Relaxed point defects in Sr7W4O19 (C2/m)

Each is one defect in a periodic cell, named by the atoms that it adds and removes. Nearby atoms may have rearranged, and its site needn't be the most stable one. Unless it was free, the lattice is the bulk crystal's, which may come from another functional.

O in place of one W atom (O58Sr21W11, charge -5, atomic moments summing to 0.9 μB), loosely relaxed in r2SCAN:
90
Lattice="-1.4903 0 10.3351 6.8641 -8.3953 0.0038 6.8641 8.3953 0.0038" pbc="T T T"
Sr 0.019 -0.002 0.022
Sr 6.797 -2.674 0.064
Sr 6.772 2.676 0.081
Sr 2.785 2.92 0.908
Sr 2.639 -2.925 0.973
Sr 9.468 0.008 1.022
O 4.792 1.714 0.989
O 9.422 -2.8 1.101
O 4.694 -1.574 1.13
O 2.359 0.04 1.141
O 9.397 2.946 1.159
O 5.096 -4.192 1.336
O 11.988 -1.355 1.304
O 11.751 1.499 1.343
O 4.908 4.357 1.313
W 6.106 -5.6 1.907
O 4.9 -0.4 1.918
W 6.098 5.562 1.92
O 7.673 -4.508 2.198
O 7.388 -1.75 2.234
O 7.661 6.761 2.243
O 7.284 -7.183 2.261
O 7.718 1.356 2.292
O 7.355 4.127 2.274
W 8.828 -2.743 2.872
W 1.956 -0.006 2.929
W 8.836 2.758 2.938
Sr 5.425 1.988 3.263
O 9.835 -1.312 3.444
O 2.954 -4.124 3.491
Sr 5.331 -2.349 3.471
Sr 12.114 0.029 3.478
O 2.916 1.427 3.506
O 3.051 4.303 3.564
O 5.722 -5.589 3.705
O 2.993 -1.282 3.711
O 10.002 1.543 3.668
O 5.681 5.791 3.693
O 5.788 -0.145 4.278
O 0.716 -0.059 4.449
O 7.696 -2.93 4.484
O 7.675 2.825 4.5
Sr 8.17 -5.468 4.684
Sr 8.049 0.046 4.669
Sr 8.101 5.616 4.675
Sr 4.145 -5.447 5.582
Sr 4.147 5.586 5.574
O 4.652 -2.984 5.892
O 11.547 -0.132 5.886
Sr 4.183 0.06 5.859
O 4.629 2.796 5.858
O 6.564 -5.525 6.655
O 9.302 -4.146 6.728
O 9.199 -1.258 6.69
O 2.309 1.551 6.725
O 9.162 4.32 6.693
O 6.56 5.717 6.65
Sr 7.033 -2.749 6.815
O 2.421 -1.42 6.801
O 6.626 0.283 6.78
O 9.392 1.462 6.839
Sr 0.222 0.036 6.859
Sr 6.99 2.8 6.85
W 3.437 -2.818 7.392
W 10.338 0 7.394
W 3.443 2.834 7.39
O 4.955 -1.519 7.955
O 4.959 4.091 8.035
O 5.005 -7.218 8.066
O 4.534 -4.53 8.071
O 4.578 6.758 8.124
O 4.589 1.309 8.153
W 6.147 -5.603 8.477
W 6.167 5.583 8.474
W 6.216 0.004 8.585
O 7.088 -4.106 8.97
O 0.303 -1.347 8.977
O 7.418 -1.312 8.999
O 0.54 1.563 9
O 7.397 4.31 8.953
O 7.241 1.447 9.138
O 2.868 3.149 9.103
O 2.97 -2.82 9.162
O 9.795 0.074 9.167
Sr 9.549 -2.731 9.474
Sr 9.517 2.758 9.489
Sr 2.762 0.086 9.717
O 5.338 -0.106 10.196
O 5.351 -5.732 10.302
O 5.426 5.509 10.329

Sr in place of one O atom (O56Sr22W12, charge +2), loosely relaxed in r2SCAN:
90
Lattice="-1.4903 0 10.3351 6.8641 -8.3953 0.0038 6.8641 8.3953 0.0038" pbc="T T T"
Sr 6.845 -2.706 0.043
Sr 0.004 0.006 0.042
O 6.973 5.721 0.031
Sr 2.759 -2.832 0.835
Sr 9.505 -0.02 0.753
Sr 2.811 2.955 0.944
O 2.348 -0.304 1.042
O 9.286 2.8 1.014
O 9.342 -2.756 1.153
O 11.944 1.462 1.206
O 11.812 -1.49 1.326
O 5.15 4.193 1.306
O 4.91 -4.241 1.411
O 5.042 -1.404 1.367
O 4.78 1.275 1.359
W 6.123 -5.541 1.857
W 6.046 0.05 1.878
W 6.146 5.627 1.913
O 7.685 -6.788 2.145
O 7.208 1.645 2.13
O 7.629 -1.129 2.249
O 7.377 -4.079 2.253
O 7.747 4.514 2.309
O 7.215 7.26 2.499
W 2.003 0.042 2.844
W 8.793 2.714 2.775
W 8.832 -2.745 2.923
Sr 11.742 0.182 3.242
O 9.61 1.136 3.154
Sr 5.258 -2.79 3.481
Sr 5.226 2.788 3.506
O 10.087 3.776 3.544
O 2.949 4.2 3.467
O 5.721 -5.771 3.66
O 9.941 -1.526 3.681
O 2.766 -1.391 3.699
O 5.68 -0.006 3.685
O 3.022 1.321 3.655
O 5.641 5.396 3.709
O 7.605 -2.731 4.436
O 7.687 2.769 4.401
Sr 8.121 -5.568 4.667
Sr 8.096 -0.063 4.715
Sr 8.649 5.021 4.832
Sr 6.721 7.099 4.924
Sr 4.069 -0.044 5.628
Sr 4.025 5.413 5.651
Sr 4.339 -5.615 5.77
O 4.512 -2.811 5.835
O 11.726 0.01 5.803
O 4.585 2.852 5.92
O 6.522 -0.051 6.633
O 9.351 1.282 6.598
O 6.567 5.381 6.614
O 2.207 -1.601 6.672
O 6.656 -5.564 6.765
O 9.149 -4.313 6.764
Sr 7.017 -2.777 6.837
O 9.349 -1.386 6.759
Sr 7.003 2.752 6.827
O 2.398 1.353 6.885
O 9.372 4.091 6.98
Sr 0.147 0.32 7.254
W 10.382 -0.009 7.381
W 3.389 2.794 7.447
W 3.409 -2.748 7.472
O 4.547 -1.184 8.029
O 4.921 7.084 8.03
O 4.767 -6.851 8.081
O 4.941 -4.002 8.091
O 4.869 1.512 8.086
O 4.591 4.403 8.149
W 6.119 0.043 8.434
W 6.175 5.593 8.456
W 6.197 -5.418 8.587
O 0.497 -1.476 8.897
O 7.34 1.304 8.941
O 7.13 -1.4 8.978
O 7.206 4.175 8.977
O 7.411 -4.163 9.064
O 9.778 -0.039 9.102
O 2.915 -2.822 9.235
O 0.358 1.552 9.231
O 2.91 2.746 9.222
Sr 9.573 -2.739 9.442
Sr 9.531 2.813 9.401
Sr 2.638 0.047 9.536
O 5.313 -5.367 10.302
O 5.324 0.063 10.309
Sr 5.341 2.842 10.268

Sr in place of one O atom (O56Sr22W12, charge +4), loosely relaxed in r2SCAN:
90
Lattice="-1.4903 0 10.3351 6.8641 -8.3953 0.0038 6.8641 8.3953 0.0038" pbc="T T T"
O 6.842 -5.568 0.039
O 6.847 5.567 0.04
Sr 2.717 -0.029 0.668
Sr 2.748 -3.209 0.851
Sr 9.581 -0.004 0.907
Sr 2.752 3.181 0.855
O 9.329 -2.729 1.154
O 9.325 2.708 1.155
O 4.723 -1.325 1.3
O 4.7 1.3 1.314
O 11.91 -1.419 1.359
O 11.921 1.403 1.362
O 4.991 -4.239 1.478
O 5.003 4.223 1.465
W 5.988 -0.004 1.794
W 6.124 -5.576 1.855
W 6.126 5.571 1.853
O 0.994 -1.272 2.028
O 1.027 1.263 2.02
O 7.317 -1.397 2.138
O 7.299 1.4 2.147
O 7.58 -4.336 2.258
O 7.583 4.326 2.258
W 8.794 -2.769 2.928
W 8.79 2.756 2.931
W 1.647 -0.001 3.385
Sr 5.15 -2.707 3.496
O 9.781 -1.376 3.538
Sr 11.878 -0.006 3.495
O 9.775 1.359 3.536
Sr 5.151 2.7 3.495
O 3.036 -4.341 3.565
O 5.598 -0.013 3.618
O 3.035 4.325 3.563
O 5.862 -5.848 3.669
O 5.855 5.829 3.667
O 2.865 -1.302 3.797
O 2.863 1.291 3.827
O 7.553 -2.764 4.402
O 7.552 2.757 4.405
O 0.423 -0.008 4.655
Sr 8.018 -0.01 4.659
Sr 8.118 -5.408 4.776
Sr 8.118 5.402 4.77
Sr 4.201 -5.634 5.627
Sr 4.2 5.627 5.622
Sr 4.203 -0.017 5.655
O 4.623 -2.928 5.876
O 11.46 -0.003 5.921
O 4.634 2.955 5.875
O 6.631 -5.712 6.73
O 6.633 -0.03 6.66
O 6.623 5.674 6.728
O 9.209 -4.185 6.78
O 2.41 -1.464 6.819
O 9.23 -1.39 6.794
O 9.227 1.378 6.794
O 2.427 1.462 6.793
O 9.217 4.18 6.773
Sr 6.975 -2.781 6.854
Sr 6.982 2.773 6.851
Sr 0.027 -0.007 7.033
W 3.426 -2.882 7.391
W 10.244 -0.005 7.386
W 3.433 2.884 7.378
O 4.817 -1.4 8.019
O 4.843 1.394 7.985
O 4.765 -6.985 8.149
O 4.781 -4.317 8.08
O 4.752 4.322 8.102
O 4.777 6.984 8.143
W 6.169 -5.609 8.5
W 6.23 -0.006 8.454
W 6.165 5.597 8.5
Sr 3.025 0.03 8.835
O 7.262 -4.222 9.012
O 7.282 1.351 9.045
O 7.245 4.198 9.01
O 7.269 -1.371 9.057
O 2.966 -2.907 9.175
O 0.414 -1.444 9.196
O 9.704 -0.012 9.178
O 0.407 1.421 9.205
O 2.975 2.832 9.165
Sr 9.537 -2.708 9.314
Sr 9.543 2.703 9.302
O 5.213 0.013 10.242
Sr 5.341 -2.781 10.296
Sr 11.915 -0.005 10.279
Sr 5.346 2.774 10.295

Sr in place of one O atom (O56Sr22W12, charge +3, atomic moments summing to 0.6 μB), loosely relaxed in r2SCAN:
90
Lattice="-1.4903 0 10.3351 6.8641 -8.3953 0.0038 6.8641 8.3953 0.0038" pbc="T T T"
Sr 6.846 -2.701 0.041
Sr 13.684 0.015 0.033
O 7.02 5.75 0.094
Sr 9.495 -0.022 0.748
Sr 2.771 -2.871 0.811
Sr 2.804 2.978 0.929
O 9.281 2.803 1.011
O 9.345 -2.756 1.148
O 2.447 -0.316 1.056
O 11.941 1.455 1.217
O 11.83 -1.499 1.31
O 5.162 4.19 1.343
O 4.894 -4.246 1.442
O 5.039 -1.41 1.367
O 4.776 1.277 1.359
W 6.098 -5.533 1.857
W 6.039 0.048 1.875
W 6.158 5.606 1.883
O 7.714 -6.811 2.122
O 7.209 1.637 2.119
O 7.617 -1.143 2.248
O 7.383 -4.101 2.257
O 7.764 4.54 2.326
O 7.174 7.373 2.557
W 1.985 0.063 2.769
W 8.798 2.694 2.774
W 8.83 -2.75 2.916
O 9.608 1.118 3.145
Sr 11.728 0.134 3.25
Sr 5.263 -2.772 3.489
Sr 5.224 2.774 3.52
O 10.095 3.75 3.549
O 2.966 4.203 3.459
O 5.754 -5.806 3.661
O 9.926 -1.529 3.684
O 2.68 -1.362 3.719
O 5.668 -0.005 3.682
O 3 1.305 3.651
O 5.688 5.473 3.7
O 7.606 -2.754 4.435
O 7.68 2.752 4.389
Sr 8.131 -5.537 4.672
Sr 8.088 -0.069 4.712
Sr 8.64 4.994 4.816
Sr 6.815 7.139 4.956
Sr 4.054 -0.056 5.618
Sr 4.037 5.43 5.629
Sr 4.347 -5.62 5.764
O 4.502 -2.818 5.837
O 11.748 -0.01 5.818
O 4.587 2.894 5.935
O 6.513 -0.055 6.626
O 9.358 1.275 6.587
O 6.566 5.388 6.611
O 2.19 -1.602 6.668
O 6.667 -5.575 6.779
O 9.156 -4.294 6.776
Sr 7.01 -2.773 6.832
O 9.36 -1.394 6.772
Sr 7.007 2.736 6.818
O 2.386 1.367 6.87
O 9.363 4.083 6.975
Sr 0.13 0.325 7.312
W 10.387 -0.009 7.375
W 3.381 2.796 7.446
W 3.394 -2.755 7.463
O 4.537 -1.191 8.022
O 4.764 -6.85 8.088
O 4.936 -4.016 8.087
O 4.848 1.504 8.078
O 4.934 7.095 8.062
O 4.6 4.431 8.196
W 6.11 0.036 8.424
W 6.182 5.587 8.432
W 6.189 -5.409 8.588
O 0.502 -1.493 8.913
O 7.323 1.305 8.934
O 7.125 -1.4 8.972
O 7.2 4.171 8.975
O 7.4 -4.154 9.065
O 9.777 -0.029 9.098
O 2.927 -2.848 9.23
O 2.913 2.767 9.221
O 0.343 1.564 9.268
Sr 9.54 -2.717 9.399
Sr 9.524 2.789 9.371
Sr 2.684 0.055 9.507
O 5.3 -5.366 10.32
O 5.31 0.059 10.3
Sr 5.355 2.822 10.252

W in place of one O atom (O56Sr21W13, charge +2), loosely relaxed in r2SCAN:
90
Lattice="-1.4903 0 10.3351 6.8641 -8.3953 0.0038 6.8641 8.3953 0.0038" pbc="T T T"
O 6.937 0.046 0.004
Sr 9.668 0.015 0.846
Sr 2.806 2.933 0.783
Sr 2.725 -2.816 0.876
O 9.345 -2.903 1.14
O 4.674 1.158 1.087
O 9.225 2.684 1.169
O 11.755 -1.539 1.271
O 11.939 1.344 1.343
O 4.779 -4.314 1.411
O 5.014 -1.463 1.378
O 5.069 4.094 1.419
W 6.025 -5.533 1.798
W 6.306 0.066 1.834
W 6.066 5.554 1.818
O 7.772 -6.827 1.931
O 7.327 7.203 2.066
O 7.332 -4.124 2.214
O 7.729 -1.172 2.218
O 7.103 1.658 2.297
O 7.692 4.497 2.259
W 3.921 -0.082 2.479
W 1.579 0.12 2.798
W 8.858 -2.837 2.917
W 8.816 2.854 2.966
Sr 5.281 -2.87 3.547
Sr 11.993 -0.058 3.491
O 9.696 1.34 3.488
O 2.982 4.148 3.501
O 5.814 -5.815 3.632
O 3.125 -4.354 3.643
O 9.938 -1.548 3.621
O 3.011 -1.447 3.551
Sr 5.202 2.856 3.584
O 5.732 5.635 3.646
O 5.684 -0.321 3.732
O 3.129 1.262 3.738
O 7.644 -2.819 4.425
O 7.595 2.929 4.437
O 0.826 -0.091 4.551
Sr 8.097 -0.134 4.718
Sr 8.158 5.62 4.706
Sr 8.182 -5.637 4.758
Sr 4.178 -5.659 5.649
Sr 4.174 5.582 5.669
Sr 4.117 -0.07 5.768
O 4.616 -2.755 5.923
O 11.481 0.027 5.888
O 4.64 2.857 5.926
O 6.552 -0.01 6.647
O 6.592 -5.672 6.668
O 9.219 -4.254 6.734
O 9.193 1.328 6.702
O 6.609 5.669 6.673
Sr 7.005 -2.826 6.841
O 9.231 -1.393 6.771
Sr 7.021 2.801 6.829
O 9.245 4.193 6.787
O 2.348 -1.464 6.879
Sr 0.129 -0.012 6.869
O 2.365 1.429 6.869
W 3.413 -2.846 7.43
W 10.249 0.002 7.374
W 3.422 2.818 7.423
O 4.808 -4.214 8.036
O 4.681 -6.899 8.084
O 4.75 1.388 8.117
O 4.75 4.32 8.064
O 4.759 6.997 8.093
O 4.715 -1.31 8.161
W 6.178 -0.002 8.446
W 6.143 -5.601 8.457
W 6.169 5.614 8.459
O 7.259 -4.242 8.987
O 7.265 -1.383 8.981
O 7.276 1.375 8.966
O 7.254 4.231 8.996
O 0.376 -1.419 9.11
O 0.323 1.428 9.116
O 2.935 -2.902 9.216
O 9.727 0.014 9.151
O 2.928 2.947 9.189
Sr 9.519 -2.764 9.326
Sr 2.71 -0.036 9.255
Sr 9.479 2.811 9.365
Sr 12.067 -0.001 10.2
O 5.238 -5.483 10.301
Sr 5.395 -2.783 10.293
Sr 5.391 2.832 10.252
O 5.33 5.561 10.328

W in place of one O atom (O56Sr21W13, charge +4), loosely relaxed in r2SCAN:
90
Lattice="-1.4903 0 10.3351 6.8641 -8.3953 0.0038 6.8641 8.3953 0.0038" pbc="T T T"
O 6.78 -0.017 0.009
Sr 2.721 -2.953 0.812
Sr 9.693 0.021 0.847
Sr 2.79 2.982 0.795
O 9.335 2.838 1.135
O 9.287 -2.739 1.173
O 11.79 -1.518 1.264
O 4.67 1.19 1.308
O 4.829 -4.31 1.378
O 11.96 1.324 1.366
O 5.029 4.109 1.419
O 4.922 -1.498 1.45
W 6.035 -5.552 1.786
W 6.304 0.067 1.818
W 6.058 5.533 1.792
O 7.425 7.225 1.913
O 7.801 -6.826 2.042
O 7.279 1.624 2.113
O 7.374 -4.14 2.182
O 7.655 4.469 2.279
O 7.525 -1.199 2.392
W 3.971 -0.198 2.603
W 8.847 -2.879 2.949
W 1.476 0.066 2.864
W 8.856 2.827 2.916
O 2.861 -1.624 3.182
O 9.728 1.293 3.381
O 2.997 4.098 3.438
Sr 11.903 -0.076 3.494
O 5.819 -5.756 3.633
Sr 5.315 -3.027 3.561
Sr 5.269 2.815 3.558
O 5.777 5.747 3.618
O 3.139 -4.397 3.666
O 9.884 -1.567 3.669
O 5.61 0.257 3.74
O 3.034 1.061 3.811
O 7.627 2.84 4.405
O 7.638 -2.907 4.455
O 0.731 -0.112 4.526
Sr 8.136 -0.052 4.737
Sr 8.159 5.509 4.719
Sr 8.185 -5.591 4.789
Sr 4.194 -5.659 5.679
Sr 4.187 5.592 5.67
O 4.618 -2.733 5.884
Sr 4.186 0.039 5.885
O 11.465 0.034 5.889
O 4.614 2.823 5.92
O 6.615 -5.659 6.676
O 6.618 0.006 6.669
O 9.199 1.352 6.735
O 6.602 5.668 6.656
O 9.212 -4.226 6.774
O 2.357 -1.444 6.822
O 9.223 -1.381 6.785
Sr 7.019 2.793 6.824
O 9.254 4.209 6.78
Sr 6.99 -2.815 6.86
Sr 0.114 -0.011 6.899
O 2.362 1.45 6.883
W 3.416 -2.815 7.406
W 10.248 0.004 7.379
W 3.414 2.849 7.436
O 4.815 -4.209 8.043
O 4.71 -6.9 8.078
O 4.741 -1.301 8.106
O 4.772 1.371 8.118
O 4.74 4.319 8.055
O 4.758 6.995 8.088
W 6.188 0.003 8.442
W 6.173 5.618 8.443
W 6.165 -5.6 8.457
O 7.258 4.226 8.949
O 7.263 -4.233 9.02
O 7.24 -1.365 9.045
O 0.375 -1.426 9.11
O 0.35 1.431 9.124
O 7.251 1.364 9.057
O 2.946 -2.844 9.19
O 9.732 0.027 9.159
O 2.955 2.877 9.219
Sr 9.517 -2.737 9.311
Sr 2.718 0.023 9.253
Sr 9.507 2.806 9.299
Sr 12.06 0.023 10.164
Sr 5.427 2.863 10.223
O 5.278 -5.54 10.316
Sr 5.373 -2.813 10.272
O 5.337 5.523 10.322

W in place of one O atom (O56Sr21W13, charge +6), loosely relaxed in r2SCAN:
90
Lattice="-1.4903 0 10.3351 6.8641 -8.3953 0.0038 6.8641 8.3953 0.0038" pbc="T T T"
O 6.831 -5.542 0.019
O 6.817 -0.023 0.036
O 6.856 5.5 0.007
Sr 2.726 3.037 0.747
Sr 2.677 -3.025 0.783
Sr 9.813 0.061 0.792
O 4.225 0.947 1.132
O 9.24 2.759 1.133
O 9.298 -2.736 1.191
O 4.811 -4.289 1.343
O 11.825 -1.525 1.275
O 11.984 1.344 1.371
O 5.034 4.078 1.427
O 5.167 -1.426 1.657
W 6.023 -5.516 1.787
W 6.53 -0.002 1.789
W 6.059 5.506 1.794
O 7.467 7.224 1.93
O 7.79 -6.798 2.132
O 7.005 1.701 2.1
O 7.351 -4.078 2.192
O 7.674 4.462 2.306
O 7.857 -0.954 2.407
W 3.922 -0.134 2.548
W 1.414 0.083 2.935
W 8.836 2.842 2.934
W 8.91 -2.924 2.97
O 2.906 -1.61 3.11
O 9.659 1.26 3.326
O 2.971 4.006 3.435
Sr 11.875 -0.078 3.492
O 5.795 -5.706 3.632
Sr 5.286 -3.062 3.606
O 5.479 0.232 3.633
Sr 5.25 2.871 3.619
O 5.792 5.702 3.623
O 3.141 -4.416 3.665
O 9.981 -1.663 3.712
O 2.997 0.999 3.86
O 7.634 -2.768 4.396
O 7.617 2.794 4.4
O 0.641 -0.119 4.563
Sr 8.161 5.517 4.733
Sr 8.153 -5.609 4.815
Sr 8.278 -0.1 4.828
Sr 4.185 -5.657 5.7
Sr 4.227 5.606 5.717
O 4.614 -2.739 5.912
Sr 4.175 0.032 5.884
O 11.438 0.042 5.88
O 4.627 2.807 5.942
O 6.628 0.002 6.605
O 6.587 -5.611 6.664
O 6.622 5.672 6.667
O 9.215 -4.223 6.754
Sr 7.011 -2.82 6.841
O 2.359 -1.439 6.807
O 9.24 -1.391 6.835
O 9.208 1.354 6.779
Sr 7.035 2.799 6.821
O 9.239 4.217 6.795
Sr 0.05 -0.013 6.914
O 2.354 1.459 6.865
W 3.405 -2.815 7.416
W 10.268 0.005 7.408
W 3.405 2.856 7.429
O 4.733 -6.912 8.081
O 4.761 -4.237 8.09
O 4.764 -1.296 8.108
O 4.771 1.34 8.121
O 4.744 4.33 8.058
O 4.784 7.006 8.094
W 6.164 -5.596 8.446
W 6.21 0 8.363
W 6.186 5.618 8.446
O 7.274 4.225 8.946
O 7.256 -4.213 8.99
O 7.236 -1.353 9.039
O 7.243 1.357 9.03
O 0.377 -1.425 9.136
Sr 2.64 0.015 9.081
O 0.357 1.44 9.097
O 2.943 -2.76 9.206
O 9.77 0.037 9.185
O 2.959 2.873 9.213
Sr 9.524 -2.732 9.304
Sr 9.512 2.803 9.276
Sr 5.388 -2.86 10.216
Sr 12.09 0.027 10.179
Sr 5.425 2.878 10.166

W in place of one O atom (O56Sr21W13, charge +8), loosely relaxed in r2SCAN:
90
Lattice="-1.4903 0 10.3351 6.8641 -8.3953 0.0038 6.8641 8.3953 0.0038" pbc="T T T"
O 6.866 -5.573 0.017
O 6.899 5.567 0.065
Sr 2.711 -3.053 0.722
Sr 2.741 3.059 0.703
Sr 9.846 0.101 0.76
O 9.264 2.76 1.128
O 9.31 -2.804 1.173
O 4.844 -4.3 1.318
O 11.722 -1.602 1.256
O 4.419 1.088 1.408
O 12.034 1.302 1.371
O 5.047 4.013 1.373
O 5.08 -1.393 1.732
W 6.579 -0.001 1.718
W 6.042 -5.534 1.755
W 5.996 5.477 1.772
O 1.075 1.521 2.069
O 7.089 1.643 2.134
O 7.135 7.32 2.131
O 7.386 -4.136 2.191
O 7.823 -1.046 2.332
O 7.674 4.466 2.301
W 4.09 -0.072 2.721
O 2.677 -1.335 2.778
W 8.872 2.899 2.922
W 8.938 -2.978 2.95
W 1.261 0.049 3.039
O 9.679 1.314 3.351
O 3.01 3.969 3.434
Sr 11.751 -0.08 3.474
O 5.829 -5.734 3.603
O 3.163 -4.321 3.623
Sr 5.387 -3.151 3.625
Sr 5.333 2.984 3.644
O 5.739 5.586 3.62
O 9.952 -1.672 3.689
O 5.566 0.086 3.763
O 2.972 0.924 3.825
O 7.675 -2.831 4.4
O 7.666 2.839 4.412
O 0.4 0.159 4.556
Sr 8.301 -0.104 4.811
Sr 8.131 5.419 4.778
Sr 8.148 -5.539 4.854
Sr 4.175 -5.666 5.678
Sr 4.195 5.613 5.725
O 4.605 -2.733 5.882
O 11.411 0.01 5.873
O 4.619 2.793 5.941
Sr 4.204 0.05 5.996
O 6.568 -5.575 6.646
O 6.678 0.006 6.6
O 6.6 5.66 6.666
O 9.219 -4.216 6.808
Sr 7.004 -2.806 6.838
O 2.356 -1.438 6.754
O 9.217 -1.387 6.848
O 9.209 1.365 6.787
O 2.355 1.462 6.842
Sr 7.032 2.787 6.835
O 9.238 4.222 6.807
Sr -0.003 -0.009 6.953
W 3.409 -2.804 7.404
W 10.255 0.005 7.4
W 3.406 2.85 7.444
O 4.759 -6.932 8.059
O 4.737 -4.246 8.104
O 4.799 -1.303 8.071
O 4.804 1.326 8.102
O 4.73 4.317 8.115
O 4.774 6.989 8.096
W 6.247 0.001 8.349
W 6.165 -5.596 8.425
W 6.175 5.623 8.441
O 7.267 4.23 8.946
O 7.255 -4.211 8.968
O 0.376 -1.421 9.127
O 7.237 -1.348 9.079
Sr 2.615 0.024 9.071
O 0.37 1.443 9.075
O 7.251 1.357 9.051
O 2.957 -2.687 9.192
O 9.789 0.049 9.186
O 2.97 2.75 9.227
Sr 9.528 2.796 9.218
Sr 9.489 -2.71 9.27
Sr 5.419 -2.889 10.185
Sr 12.096 0.015 10.159
Sr 5.445 2.898 10.16
O 5.272 -0.024 10.317

W in place of one O atom (O56Sr21W13, charge +3, atomic moments summing to 0.8 μB), loosely relaxed in r2SCAN:
90
Lattice="-1.4903 0 10.3351 6.8641 -8.3953 0.0038 6.8641 8.3953 0.0038" pbc="T T T"
Sr 2.805 2.956 0.793
Sr 2.717 -2.882 0.851
Sr 9.684 0.023 0.854
O 9.268 2.781 1.14
O 9.322 -2.845 1.151
O 4.674 1.172 1.193
O 11.77 -1.54 1.268
O 4.785 -4.321 1.392
O 11.957 1.333 1.356
O 5.062 4.086 1.429
O 5.037 -1.492 1.451
W 6.023 -5.535 1.798
W 6.314 0.07 1.816
W 6.062 5.536 1.813
O 7.784 -6.803 2.008
O 7.367 7.22 1.982
O 7.32 -4.097 2.208
O 7.146 1.689 2.181
O 7.7 -1.125 2.257
O 7.686 4.508 2.287
W 3.924 -0.138 2.533
W 1.514 0.094 2.827
W 8.851 -2.859 2.929
W 8.824 2.828 2.934
O 2.965 -1.576 3.383
O 9.684 1.28 3.378
Sr 11.947 -0.071 3.492
O 2.96 4.101 3.463
O 5.809 -5.779 3.639
Sr 5.269 -2.94 3.553
O 9.932 -1.583 3.645
Sr 5.231 2.798 3.573
O 5.753 5.7 3.636
O 3.133 -4.415 3.671
O 5.674 0.004 3.74
O 3.079 1.156 3.779
O 7.623 -2.795 4.423
O 7.604 2.865 4.418
O 0.801 -0.126 4.546
Sr 8.122 -0.116 4.723
Sr 8.162 5.558 4.715
Sr 8.178 -5.63 4.778
Sr 4.188 -5.66 5.681
Sr 4.184 5.58 5.67
Sr 4.155 -0.027 5.826
O 4.61 -2.736 5.911
O 11.473 0.043 5.887
O 4.628 2.858 5.918
O 6.6 -5.666 6.674
O 9.206 -4.248 6.743
O 6.593 -0.029 6.657
O 9.191 1.33 6.714
O 6.601 5.656 6.665
Sr 6.997 -2.821 6.848
O 9.236 -1.396 6.788
Sr 7.023 2.788 6.821
O 9.253 4.196 6.801
O 2.347 -1.456 6.861
Sr 0.122 -0.019 6.886
O 2.369 1.435 6.867
W 3.412 -2.828 7.431
W 10.251 0.002 7.379
W 3.417 2.835 7.421
O 4.824 -4.194 8.048
O 4.681 -6.881 8.088
O 4.718 -1.294 8.136
O 4.779 1.389 8.088
O 4.719 4.339 8.066
O 4.772 7.013 8.087
W 6.186 -0.001 8.441
W 6.155 -5.597 8.462
W 6.169 5.616 8.451
O 7.275 -4.244 9.001
O 7.248 -1.377 9.022
O 7.271 1.367 9.005
O 7.249 4.223 8.965
O 0.379 -1.429 9.108
O 0.331 1.425 9.12
O 2.941 -2.87 9.216
O 9.731 0.016 9.156
O 2.943 2.887 9.198
Sr 9.516 -2.747 9.321
Sr 2.716 0.016 9.259
Sr 9.485 2.812 9.338
Sr 12.065 0.013 10.179
Sr 5.41 2.845 10.227
O 5.269 -5.502 10.319
Sr 5.384 -2.793 10.287
O 5.358 0.034 10.324
O 5.339 5.54 10.33

W in place of one O atom (O56Sr21W13, charge +5, atomic moments summing to 0.9 μB), loosely relaxed in r2SCAN:
90
Lattice="-1.4903 0 10.3351 6.8641 -8.3953 0.0038 6.8641 8.3953 0.0038" pbc="T T T"
O 6.782 -0.012 0.004
Sr 2.706 -2.979 0.799
Sr 9.746 0.027 0.825
Sr 2.777 3.008 0.768
O 9.28 2.793 1.137
O 9.305 -2.751 1.172
O 4.54 1.068 1.245
O 11.819 -1.521 1.267
O 4.806 -4.316 1.365
O 11.975 1.325 1.374
O 5.048 4.09 1.429
O 5.015 -1.5 1.559
W 6.027 -5.54 1.784
W 6.393 0.059 1.777
W 6.068 5.52 1.796
O 7.463 7.227 1.923
O 7.808 -6.797 2.074
O 7.134 1.682 2.114
O 7.35 -4.096 2.18
O 7.68 4.482 2.296
O 7.645 -1.096 2.362
W 3.96 -0.184 2.583
W 8.87 -2.9 2.947
W 1.45 0.091 2.889
W 8.842 2.839 2.93
O 2.891 -1.606 3.198
O 9.675 1.27 3.35
O 2.98 4.059 3.436
Sr 11.887 -0.078 3.495
O 5.812 -5.728 3.632
Sr 5.306 -3.048 3.587
Sr 5.246 2.83 3.587
O 5.786 5.734 3.621
O 3.143 -4.411 3.672
O 9.918 -1.602 3.67
O 5.549 0.215 3.71
O 3.025 1.033 3.831
O 7.638 -2.843 4.431
O 7.613 2.831 4.401
O 0.696 -0.09 4.538
Sr 8.157 5.516 4.73
Sr 8.173 -5.596 4.809
Sr 8.184 -0.094 4.764
Sr 4.193 -5.659 5.696
Sr 4.199 5.599 5.686
O 4.611 -2.73 5.902
Sr 4.172 0.025 5.889
O 11.454 0.032 5.887
O 4.612 2.824 5.924
O 6.624 -0.001 6.635
O 6.604 -5.648 6.676
O 9.199 1.349 6.747
O 6.606 5.671 6.66
O 9.211 -4.224 6.774
O 2.352 -1.443 6.827
O 9.228 -1.386 6.804
Sr 7.021 2.798 6.82
O 9.248 4.21 6.794
Sr 6.996 -2.821 6.853
Sr 0.084 -0.009 6.904
O 2.361 1.452 6.885
W 3.41 -2.817 7.416
W 10.252 0.005 7.388
W 3.414 2.855 7.436
O 4.715 -6.904 8.08
O 4.8 -4.215 8.06
O 4.744 -1.288 8.108
O 4.781 1.365 8.105
O 4.744 4.322 8.06
O 4.767 6.997 8.094
W 6.2 0 8.399
W 6.18 5.622 8.444
W 6.163 -5.599 8.458
O 7.269 4.228 8.946
O 7.265 -4.229 9.007
O 7.235 -1.363 9.041
O 7.248 1.357 9.046
O 0.379 -1.422 9.116
O 0.35 1.434 9.121
O 2.951 -2.81 9.204
Sr 2.684 0.031 9.172
O 9.744 0.028 9.168
O 2.964 2.865 9.22
Sr 9.523 -2.733 9.301
Sr 9.506 2.802 9.288
Sr 5.384 -2.832 10.248
Sr 12.07 0.021 10.17
Sr 5.434 2.878 10.184
O 5.297 -5.536 10.329
O 5.36 5.514 10.333
